Relaxed structures: Fm-3m TiN(100) on P21/m ZrSe3(001)

9 cells of TiN(100) on 4 of ZrSe3(001), with [01-2] along [1-20]; the film is strained by +3.4% and −2.2% in the plane and −0.1% along its normal. The learned potential PET-MAD placed the film on the substrate, for up to three pairs of terminations. DFT then relaxed up to 6 Å on each side of the interface, with the rest of the substrate held and the rest of the film rigid, and the same atoms of each slab alone.

The strained slab of Fm-3m TiN(100) alone (54 N and 54 Ti atoms), relaxed in r2SCAN+rVV10:
108
Lattice="7.522 5.4177 0 -7.522 5.4177 0 0 0 24" pbc="T T F"
N -2.215 1.613 6.686
N 1.964 2.215 6.686
N -4.722 3.419 6.686
N -0.543 4.021 6.686
N 3.635 4.623 6.686
N -7.23 5.225 6.686
N -3.051 5.827 6.686
N 1.128 6.429 6.686
N -1.379 8.235 6.686
Ti -0.126 1.914 6.855
Ti -2.633 3.72 6.855
Ti 1.546 4.322 6.855
Ti 5.724 4.923 6.855
Ti -5.14 5.525 6.855
Ti -0.961 6.127 6.855
Ti 3.217 6.73 6.855
Ti -3.469 7.934 6.855
Ti 0.71 8.535 6.855
N -0.126 1.914 8.827
N -2.633 3.72 8.827
N 1.546 4.321 8.827
N 5.725 4.924 8.827
N -5.14 5.525 8.827
N -0.961 6.128 8.827
N 3.218 6.73 8.827
N -3.469 7.934 8.827
N 0.71 8.535 8.827
Ti -2.215 1.613 8.87
Ti 1.964 2.214 8.87
Ti -4.722 3.419 8.87
Ti -0.543 4.021 8.87
Ti 3.635 4.623 8.87
Ti -7.23 5.225 8.87
Ti -3.051 5.827 8.87
Ti 1.129 6.429 8.87
Ti -1.379 8.235 8.87
Ti -0.125 1.913 10.923
Ti -2.632 3.719 10.923
Ti 1.546 4.322 10.923
Ti 5.725 4.923 10.923
Ti -5.14 5.525 10.923
Ti -0.961 6.127 10.923
Ti 3.218 6.729 10.923
Ti -3.468 7.933 10.923
Ti 0.711 8.535 10.923
N -2.214 1.612 10.975
N 1.964 2.215 10.975
N -4.722 3.418 10.975
N -0.543 4.02 10.975
N 3.636 4.622 10.975
N -7.229 5.224 10.975
N -3.05 5.826 10.975
N 1.129 6.428 10.975
N -1.379 8.234 10.975
N -0.124 1.913 13.042
N -2.631 3.719 13.042
N 1.548 4.321 13.042
N 5.726 4.923 13.042
N -5.139 5.525 13.042
N -0.96 6.127 13.042
N 3.219 6.729 13.042
N -3.467 7.933 13.042
N 0.712 8.535 13.042
Ti -2.215 1.614 13.069
Ti 1.964 2.216 13.069
Ti -4.723 3.42 13.069
Ti -0.544 4.022 13.069
Ti 3.635 4.624 13.069
Ti -7.23 5.226 13.069
Ti -3.051 5.828 13.069
Ti 1.128 6.43 13.069
Ti -1.38 8.236 13.069
Ti -0.126 1.913 15.147
Ti -2.633 3.719 15.147
Ti 1.546 4.321 15.147
Ti 5.725 4.923 15.147
Ti -5.141 5.525 15.147
Ti -0.962 6.127 15.147
Ti 3.217 6.729 15.147
Ti -3.469 7.933 15.147
Ti 0.71 8.535 15.147
N -2.214 1.611 15.166
N 1.965 2.213 15.166
N -4.721 3.417 15.166
N -0.542 4.019 15.166
N 3.637 4.621 15.166
N -7.228 5.223 15.166
N -3.049 5.825 15.166
N 1.129 6.427 15.166
N -1.378 8.233 15.166
Ti -2.214 1.611 17.141
Ti 1.965 2.213 17.141
Ti -4.721 3.417 17.141
Ti -0.542 4.019 17.141
Ti 3.637 4.621 17.141
Ti -7.228 5.223 17.141
Ti -3.049 5.825 17.141
Ti 1.13 6.427 17.141
Ti -1.378 8.233 17.141
N -0.123 1.914 17.314
N -2.631 3.72 17.314
N 1.548 4.322 17.314
N 5.727 4.924 17.314
N -5.138 5.526 17.314
N -0.959 6.128 17.314
N 3.22 6.73 17.314
N -3.467 7.934 17.314
N 0.712 8.536 17.314
